Relaxed point defects in Na2Zn2S3 (C2/c)

Each is one defect in a periodic cell, named by the atoms that it adds and removes. Nearby atoms may have rearranged, and its site needn't be the most stable one. Unless it was free, the lattice is the bulk crystal's, which may come from another functional.

Zn in place of one S atom (Na16S23Zn17, charge -1, atomic moments summing to 0.5 μB), relaxed in r2SCAN+rVV10:
56
Lattice="4.2925 6.5103 5.9223 -4.2925 6.5103 -5.9223 -5.9385 0 11.8327" pbc="T T T"
S -3.792 5.607 -2.506
Zn -2.069 9.807 -1.794
Zn -3.596 7.582 -1.091
Na -1.14 5.401 -0.803
S -1.871 2.821 -0.439
S -1.42 8.038 -0.38
S -5.278 7.451 0.533
Na -0.811 0.526 1.255
Na -0.781 10.119 1.426
Zn -5.024 5.314 1.718
Zn -2.042 2.992 1.88
Na -2.626 7.599 2.146
S -2.965 4.984 2.63
S -3.312 10.177 2.617
Zn 0.051 2.677 3.027
S -0.05 8.069 3.276
S -6.734 5.534 3.424
Na -0.472 5.466 3.837
Zn 2.017 7.457 4.116
Na -2.267 12.23 4.338
Zn -4.823 9.971 4.411
Zn 0.322 9.971 4.624
Na -2.35 2.742 4.684
Zn -6.523 7.496 4.768
Na -4.118 5.403 5.148
S 2.158 5.425 5.36
S -4.852 2.797 5.611
S -4.44 8.043 5.613
S -1.379 10.328 6.075
S -1.587 4.958 6.333
S -8.259 7.551 6.397
Na -1.698 7.739 6.729
Zn 0.537 5.501 7.123
Na -3.714 0.859 7.436
Zn -6.382 3.056 7.369
Na -3.699 10.191 7.381
Zn -1.072 3.011 7.506
Zn -8.023 5.57 7.717
Na -5.6 7.681 8.166
S 0.758 7.476 8.357
S -5.913 5.004 8.507
S -6.137 10.299 8.533
S -2.637 2.793 9.244
S -3.02 8.071 9.232
Na -3.284 5.396 9.499
Zn -0.904 7.52 10.006
Na -5.187 12.118 10.337
Na -5.2 2.869 10.383
Zn -2.611 9.991 10.429
S -0.665 5.57 11.356
S -4.411 5.036 12.07
S -4.142 10.252 12.199
Na -4.798 7.648 12.574
Zn -2.341 5.544 12.985
Zn -3.98 3.212 13.419
S -2.164 7.49 14.364

Zn in place of one S atom (Na16S23Zn17, charge -3, atomic moments summing to 0.4 μB), relaxed in r2SCAN+rVV10:
56
Lattice="4.2925 6.5103 5.9223 -4.2925 6.5103 -5.9223 -5.9385 0 11.8327" pbc="T T T"
S -3.746 5.452 -2.55
Zn -2.064 9.973 -1.921
Zn -3.612 7.627 -1.249
Na -1.096 5.47 -1.057
S -1.826 2.923 -0.45
S -1.425 8.05 -0.433
S -5.284 7.396 0.503
Na -0.767 10.142 1.425
Na -0.714 0.731 1.453
Zn 1.082 3.989 1.638
Zn -5.055 5.327 1.724
Zn -1.688 3.457 1.817
Na -2.579 7.572 2.026
S -3.308 10.094 2.632
S -3.047 5.078 2.73
Zn 0.031 2.819 3.262
S -6.728 5.446 3.434
S -0.047 7.997 3.384
Na -0.53 5.461 4.08
Zn 2.056 7.444 4.225
Na -2.212 12.209 4.331
Zn -4.822 9.907 4.43
Na -2.398 2.674 4.593
Zn 0.355 9.966 4.62
Zn -6.544 7.4 4.789
Na -4.18 5.341 5.264
S -4.862 2.707 5.623
S 2.265 5.525 5.562
S -4.46 7.993 5.652
S -1.357 10.312 6.078
S -8.27 7.402 6.319
S -1.648 4.975 6.527
Na -1.6 7.748 6.731
Zn 0.564 5.488 7.225
Na -3.704 0.779 7.45
Zn -6.403 2.964 7.376
Na -3.694 10.125 7.399
Zn -1.054 2.931 7.483
Zn -8.048 5.478 7.586
Na -5.887 7.759 8.109
S -5.878 4.99 8.343
S 0.777 7.435 8.427
S -6.048 10.372 8.648
Na -3.217 5.332 9.043
S -2.606 2.708 9.241
S -2.99 8.002 9.156
Zn -0.909 7.419 10.012
Na -5.113 2.825 10.428
Zn -2.625 9.885 10.399
Na -5.159 12.118 10.448
S -0.582 5.5 11.383
S -4.217 5.214 11.711
S -4.139 10.077 12.172
Na -4.911 7.565 12.697
Zn -2.294 5.412 12.995
S -2.167 7.448 14.408

One interstitial Na atom (Na33S48Zn32, charge +1), relaxed in r2SCAN+rVV10:
113
Lattice="5.9385 0 -11.8327 14.5235 0 0.012 2.9692 -13.0205 -5.9163" pbc="T T T"
Na 17.262 -11.917 -16.982
Zn 20.023 -10.038 -16.38
Na 8.166 -12.146 -16.27
Zn 10.832 -10.037 -16.148
Na 13.59 -11.915 -15.553
S 20.576 -8.024 -15.387
S 19.952 -12.045 -15.203
S 12.887 -9.352 -15.057
S 16.163 -11.459 -14.418
S 9.26 -10.272 -14.44
S 16.713 -7.466 -14.409
Na 8.64 -7.654 -14.268
Zn 18.246 -12.004 -13.576
Zn 10.959 -5.493 -13.574
Na 21.227 -10.18 -13.381
Zn 11.3 -9.569 -13.326
Zn 16.547 -9.502 -13.26
Na 13.941 -7.376 -13.295
Na 13.939 -3.653 -13.298
Na 19.307 -7.529 -13.128
Zn 9.648 -12.077 -13.003
Zn 16.89 -5.52 -13.012
S 11.233 -7.474 -12.265
S 18.479 -0.997 -12.248
S 11.718 -11.495 -12.133
S 18.635 -10.098 -12.137
S 18.982 -5.035 -12.128
S 11.373 -3.674 -12.146
S 7.486 -8.068 -11.655
S 15.019 -9.301 -11.493
S 7.757 -2.797 -11.497
S 14.666 -1.527 -11.496
S 7.91 -12.055 -11.399
S 15.192 -5.538 -11.384
Na 7.106 -5.391 -11.167
Na 14.303 -11.908 -11.102
Zn 9.524 -7.482 -10.66
Zn 16.752 -0.991 -10.642
Na 5.195 -12.132 -10.354
Zn 17 -9.982 -10.358
Na 5.197 -8.356 -10.355
Na 12.459 -5.594 -10.351
Zn 9.824 -3.452 -10.4
Na 5.196 -2.866 -10.353
Zn 7.916 -9.982 -10.338
Na 12.458 -9.356 -10.347
Zn 15.094 -3.452 -10.295
Zn 8.164 -0.992 -10.052
Zn 15.393 -7.482 -10.038
Na 10.61 -11.907 -9.588
Na 17.811 -5.386 -9.525
S 17.005 -12.056 -9.295
S 9.725 -5.539 -9.312
S 9.896 -9.3 -9.201
S 17.159 -2.794 -9.194
S 10.254 -1.526 -9.201
S 17.431 -8.068 -9.043
S 13.197 -11.495 -8.559
S 6.28 -10.1 -8.56
S 5.933 -5.032 -8.565
S 13.544 -3.676 -8.551
S 13.684 -7.475 -8.432
S 6.437 -0.996 -8.448
Na 12.841 -1.099 -8.098
Zn 15.268 -12.077 -7.693
Zn 8.025 -5.519 -7.685
Na 5.61 -7.53 -7.573
Zn 13.618 -9.568 -7.369
Zn 8.367 -9.502 -7.435
Na 10.974 -7.381 -7.402
Na 10.978 -3.655 -7.399
Zn 6.342 -3.077 -7.354
Zn 15.605 -3.011 -7.45
Na 3.718 -0.91 -7.401
Na 3.69 -10.178 -7.315
Zn 6.67 -12.005 -7.119
Zn 13.956 -5.496 -7.122
Na 9.124 -1.12 -6.657
Na 16.273 -7.654 -6.429
S 8.753 -11.459 -6.278
S 15.657 -10.272 -6.256
S 8.202 -7.466 -6.288
S 16.048 -4.95 -6.277
S 8.407 -3.7 -6.252
S 15.508 -0.94 -6.327
S 12.029 -9.355 -5.638
S 4.796 -2.816 -5.599
S 11.699 -1.541 -5.57
S 4.964 -12.046 -5.492
S 12.21 -5.512 -5.524
S 4.34 -8.025 -5.314
Na 4.072 -5.353 -5.099
Zn 13.779 -0.994 -4.711
Zn 6.508 -7.5 -4.583
Zn 6.862 -3.463 -4.497
Na 9.49 -9.352 -4.431
Na 9.49 -5.59 -4.434
Zn 12.118 -3.465 -4.367
Na 2.227 -2.811 -4.437
Zn 12.468 -7.502 -4.282
Zn 5.199 -0.993 -4.149
Na 14.906 -5.351 -3.768
S 6.767 -5.511 -3.34
S 14.181 -2.817 -3.26
S 7.281 -1.541 -3.293
S 2.928 -4.949 -2.584
S 10.572 -3.701 -2.614
S 3.468 -0.94 -2.534
Na 9.86 -1.121 -2.205
Zn 12.634 -3.079 -1.505
Na 15.257 -0.914 -1.458
Zn 3.373 -3.01 -1.411
Na 6.144 -1.098 -0.762

Na in place of one Zn atom (Na33S48Zn31, charge -1), relaxed in r2SCAN+rVV10:
112
Lattice="5.9385 0 -11.8327 14.5235 0 0.012 2.9692 -13.0205 -5.9163" pbc="T T T"
Na 17.251 -11.886 -17
Zn 20.079 -9.957 -16.308
Na 8.209 -12.087 -16.249
Na 13.471 -11.828 -15.469
S 19.962 -12.04 -15.218
S 12.937 -9.179 -15.065
S 20.468 -8.045 -15.072
S 16.14 -11.475 -14.459
S 16.677 -7.464 -14.351
S 9.137 -10.186 -14.349
Na 8.509 -7.634 -13.874
Zn 18.23 -12.026 -13.61
Zn 10.977 -5.53 -13.593
Zn 11.269 -9.541 -13.487
Zn 16.553 -9.541 -13.269
Na 13.927 -7.367 -13.303
Na 13.92 -3.661 -13.334
Na 21.173 -10.171 -13.241
Zn 9.625 -12.004 -13.024
Zn 16.89 -5.502 -13.018
Na 19.279 -7.619 -12.526
S 11.748 -11.465 -12.231
S 18.615 -10.218 -12.159
S 11.167 -7.486 -12.249
S 11.375 -3.694 -12.164
S 18.96 -4.949 -12.146
S 14.996 -9.327 -11.524
S 7.775 -2.869 -11.519
S 14.655 -1.521 -11.503
S 7.916 -12.079 -11.384
S 7.331 -8.039 -11.35
S 15.155 -5.519 -11.418
Na 7.066 -5.383 -11.181
Na 14.292 -11.91 -11.078
Zn 9.481 -7.508 -10.6
Zn 16.743 -0.969 -10.645
Zn 17.045 -9.996 -10.43
Na 12.429 -9.354 -10.401
Na 12.442 -5.604 -10.364
Zn 9.826 -3.473 -10.404
Na 5.209 -2.807 -10.372
Na 5.192 -12.114 -10.345
Zn 7.853 -10.029 -10.265
Zn 15.077 -3.453 -10.306
Zn 15.412 -7.491 -10.108
Zn 8.152 -1.001 -10.126
Na 10.615 -11.918 -9.704
Na 17.896 -5.363 -9.53
S 16.975 -12.051 -9.309
S 17.515 -8.031 -9.314
S 9.77 -5.541 -9.284
S 9.898 -9.354 -9.185
S 17.133 -2.795 -9.202
S 10.239 -1.523 -9.224
S 6.005 -4.928 -8.638
S 13.521 -3.686 -8.56
S 13.183 -11.458 -8.524
S 6.292 -10.254 -8.536
S 13.707 -7.465 -8.467
S 6.451 -0.964 -8.458
Na 5.674 -7.614 -8.445
Na 12.806 -1.102 -8.148
Zn 15.276 -11.997 -7.667
Zn 8.024 -5.53 -7.679
Zn 15.571 -3.018 -7.453
Na 3.747 -10.112 -7.449
Zn 8.328 -9.555 -7.417
Na 10.977 -7.421 -7.395
Na 10.962 -3.663 -7.401
Zn 6.363 -3.04 -7.371
Na 3.727 -0.903 -7.41
Zn 13.621 -9.521 -7.337
Zn 6.636 -12.082 -7.091
Zn 13.929 -5.513 -7.119
Na 16.469 -7.573 -6.74
Na 9.074 -1.111 -6.7
S 8.313 -7.474 -6.341
S 16.002 -4.945 -6.259
S 15.498 -0.957 -6.341
S 8.709 -11.488 -6.208
S 15.692 -10.16 -6.24
S 8.41 -3.703 -6.24
S 4.554 -7.753 -5.953
S 4.851 -12.227 -5.635
S 12.067 -9.316 -5.58
S 4.793 -2.825 -5.623
S 11.689 -1.54 -5.592
S 12.217 -5.546 -5.487
Na 4.063 -5.355 -5.111
Zn 6.479 -7.505 -4.786
Zn 13.771 -0.994 -4.727
Na 4.775 -9.881 -4.546
Zn 6.846 -3.478 -4.497
Na 9.469 -9.325 -4.426
Na 9.465 -5.623 -4.434
Zn 12.113 -3.476 -4.391
Na 16.747 -2.844 -4.429
Zn 5.197 -1.021 -4.163
Zn 12.457 -7.501 -4.131
Na 14.891 -5.41 -3.729
S 6.75 -5.52 -3.384
S 14.169 -2.826 -3.29
S 7.289 -1.532 -3.31
S 2.929 -5.002 -2.598
S 10.555 -3.69 -2.644
S 3.477 -1.011 -2.569
Na 9.857 -1.099 -2.208
Zn 12.606 -3.028 -1.537
Na 15.265 -0.965 -1.492
Zn 3.376 -3.052 -1.434
Na 6.128 -1.104 -0.776
S 12.522 -0.952 -0.434

One Na vacancy (Na31S48Zn32, charge -1), relaxed in r2SCAN+rVV10:
111
Lattice="5.9385 0 -11.8327 14.5235 0 0.012 2.9692 -13.0205 -5.9163" pbc="T T T"
Na 17.295 -11.909 -16.975
Na 8.164 -12.146 -16.268
Zn 20.064 -9.967 -16.303
Zn 10.793 -9.966 -16.224
Na 13.558 -11.909 -15.545
S 19.962 -12.045 -15.211
S 12.856 -9.322 -15.117
S 20.503 -8.015 -15.14
S 16.141 -11.473 -14.453
S 9.252 -10.225 -14.461
S 16.685 -7.479 -14.358
Na 8.544 -7.665 -14.005
Zn 18.226 -12.043 -13.593
Zn 10.974 -5.545 -13.553
Zn 11.318 -9.568 -13.36
Na 6.68 -10.187 -13.311
Zn 16.591 -9.552 -13.255
Na 13.949 -7.422 -13.304
Na 13.935 -3.668 -13.296
Zn 9.646 -12.05 -13.019
Zn 16.899 -5.519 -13.004
Na 19.358 -7.616 -12.597
S 18.473 -0.98 -12.255
S 11.744 -11.505 -12.172
S 18.645 -10.213 -12.152
S 11.242 -7.516 -12.222
S 11.382 -3.697 -12.157
S 18.962 -4.974 -12.118
S 15.029 -9.343 -11.509
S 7.406 -8.068 -11.486
S 7.761 -2.804 -11.519
S 14.665 -1.541 -11.475
S 7.929 -12.068 -11.399
S 15.179 -5.548 -11.38
Na 14.333 -11.93 -11.053
Na 7.07 -5.395 -11.144
Zn 9.494 -7.516 -10.63
Zn 16.76 -0.998 -10.623
Na 5.195 -12.225 -10.353
Zn 17.096 -10.003 -10.402
Zn 9.814 -3.47 -10.437
Na 5.197 -2.847 -10.352
Zn 7.821 -10.002 -10.293
Na 12.458 -9.373 -10.347
Na 12.458 -5.592 -10.348
Zn 15.104 -3.47 -10.258
Zn 15.422 -7.517 -10.062
Zn 8.158 -0.998 -10.071
Na 10.583 -11.927 -9.642
Na 17.844 -5.394 -9.551
S 16.987 -12.068 -9.295
S 9.739 -5.547 -9.315
S 9.887 -9.342 -9.184
S 17.51 -8.069 -9.208
S 17.156 -2.803 -9.173
S 10.253 -1.541 -9.22
S 5.953 -4.973 -8.575
S 13.172 -11.505 -8.52
S 6.273 -10.213 -8.543
S 13.674 -7.516 -8.47
S 13.537 -3.699 -8.539
S 6.444 -0.98 -8.439
Na 5.557 -7.616 -8.096
Na 12.848 -1.12 -8.103
Zn 15.27 -12.05 -7.675
Zn 8.017 -5.52 -7.692
Na 3.713 -10.185 -7.393
Zn 8.327 -9.553 -7.439
Na 10.967 -7.423 -7.389
Na 10.983 -3.667 -7.401
Zn 15.629 -3.038 -7.363
Zn 13.597 -9.568 -7.333
Zn 6.342 -3.059 -7.321
Na 3.681 -0.95 -7.323
Zn 6.691 -12.043 -7.101
Zn 13.942 -5.546 -7.139
Na 16.368 -7.664 -6.684
Na 9.124 -1.143 -6.667
S 16.048 -5.056 -6.38
S 15.476 -0.95 -6.359
S 8.231 -7.48 -6.336
S 8.774 -11.473 -6.236
S 15.664 -10.225 -6.234
S 8.431 -3.724 -6.235
S 12.06 -9.323 -5.574
S 4.414 -8.015 -5.554
S 4.807 -2.851 -5.588
S 11.697 -1.554 -5.568
S 4.955 -12.044 -5.483
S 12.213 -5.547 -5.508
Na 3.916 -5.305 -5.021
Zn 6.5 -7.474 -4.71
Zn 13.816 -1.047 -4.713
Zn 6.846 -3.486 -4.502
Na 9.489 -9.355 -4.43
Na 9.486 -5.62 -4.428
Zn 12.134 -3.486 -4.362
Zn 12.478 -7.473 -4.15
Zn 5.163 -1.048 -4.151
Na 15.058 -5.304 -3.834
S 6.763 -5.547 -3.354
S 14.171 -2.849 -3.272
S 7.285 -1.553 -3.299
S 10.549 -3.723 -2.628
S 2.927 -5.056 -2.475
S 3.503 -0.95 -2.504
Na 9.857 -1.143 -2.189
Zn 12.637 -3.06 -1.54
Zn 3.349 -3.036 -1.498
Na 15.298 -0.95 -1.535
Na 6.134 -1.118 -0.766

One Zn vacancy (Na32S48Zn31, charge -2), relaxed in r2SCAN+rVV10:
111
Lattice="5.9385 0 -11.8327 14.5235 0 0.012 2.9692 -13.0205 -5.9163" pbc="T T T"
S 10.91 -12.138 -17.33
Na 17.265 -11.888 -16.999
Na 8.317 -12.007 -16.282
Zn 20.072 -9.967 -16.318
Na 13.292 -11.789 -15.641
S 19.968 -12.039 -15.21
S 20.482 -8.038 -15.116
S 13.101 -9.205 -14.963
S 9.196 -10.244 -14.456
S 16.152 -11.476 -14.447
S 16.708 -7.471 -14.329
Na 8.656 -7.664 -14.187
Zn 11.281 -9.635 -13.675
Zn 18.237 -12.014 -13.594
Zn 10.994 -5.519 -13.59
Na 6.732 -10.163 -13.296
Na 13.924 -3.663 -13.315
Zn 16.561 -9.554 -13.236
Na 13.962 -7.363 -13.24
Zn 9.597 -11.965 -13.02
Zn 16.92 -5.51 -13.009
Na 19.353 -7.627 -12.556
S 11.195 -7.497 -12.309
S 11.724 -11.479 -12.208
S 18.479 -0.952 -12.245
S 18.648 -10.207 -12.134
S 18.998 -4.953 -12.145
S 11.375 -3.682 -12.137
S 15.057 -9.33 -11.456
S 7.415 -8.042 -11.517
S 7.757 -2.894 -11.497
S 14.672 -1.522 -11.49
S 15.202 -5.525 -11.38
S 7.907 -12.046 -11.344
Na 14.269 -11.895 -11.108
Na 7.062 -5.429 -11.044
Zn 9.516 -7.509 -10.688
Zn 16.762 -0.97 -10.627
Na 12.41 -9.352 -10.473
Na 12.424 -5.615 -10.377
Zn 9.818 -3.469 -10.382
Na 5.208 -12.1 -10.306
Zn 7.803 -9.951 -10.272
Zn 17.123 -9.987 -10.347
Zn 15.086 -3.453 -10.288
Na 5.216 -2.813 -10.33
Zn 8.144 -1.005 -10.117
Zn 15.449 -7.498 -10.036
Na 10.59 -11.89 -9.687
Na 17.884 -5.378 -9.594
S 17.008 -12.06 -9.264
S 9.731 -5.551 -9.29
S 9.889 -9.317 -9.204
S 17.531 -8.033 -9.19
S 17.144 -2.797 -9.182
S 10.235 -1.526 -9.204
S 13.517 -3.675 -8.553
S 13.179 -11.468 -8.543
S 6.253 -10.183 -8.512
S 13.682 -7.459 -8.462
S 5.939 -4.959 -8.541
S 6.445 -0.975 -8.439
Na 12.776 -1.087 -8.13
Na 5.523 -7.58 -7.932
Zn 15.273 -12.01 -7.677
Zn 8.007 -5.544 -7.651
Zn 8.321 -9.534 -7.443
Zn 13.6 -9.526 -7.357
Na 10.923 -7.422 -7.394
Na 10.949 -3.659 -7.396
Zn 15.571 -3.013 -7.436
Na 3.744 -0.868 -7.395
Zn 6.363 -3.031 -7.343
Zn 6.639 -12.04 -7.07
Zn 13.92 -5.509 -7.112
Na 3.861 -10.105 -6.979
Na 9.055 -1.1 -6.696
Na 16.446 -7.587 -6.635
S 8.768 -11.482 -6.277
S 15.647 -10.172 -6.259
S 8.209 -7.488 -6.313
S 15.502 -0.955 -6.326
S 15.989 -4.938 -6.239
S 8.41 -3.7 -6.223
S 12.055 -9.308 -5.588
S 4.8 -2.793 -5.597
S 11.691 -1.534 -5.566
S 4.34 -7.875 -5.489
S 12.197 -5.537 -5.489
Na 4.108 -5.329 -5.138
Zn 13.776 -0.971 -4.701
Zn 6.38 -7.706 -4.636
Zn 6.85 -3.478 -4.463
Na 9.492 -9.357 -4.44
Na 9.428 -5.641 -4.409
Zn 12.12 -3.471 -4.374
Na 2.238 -2.822 -4.426
Zn 12.461 -7.494 -4.138
Zn 5.199 -0.99 -4.138
Na 14.916 -5.388 -3.683
S 6.779 -5.513 -3.351
S 14.18 -2.806 -3.268
S 7.292 -1.523 -3.29
S 2.958 -4.96 -2.615
S 10.572 -3.687 -2.618
S 3.483 -0.989 -2.54
Na 9.86 -1.099 -2.202
Zn 12.632 -3.02 -1.513
Zn 3.37 -3.044 -1.41
Na 0.797 -0.888 -1.42
Na 6.123 -1.104 -0.758
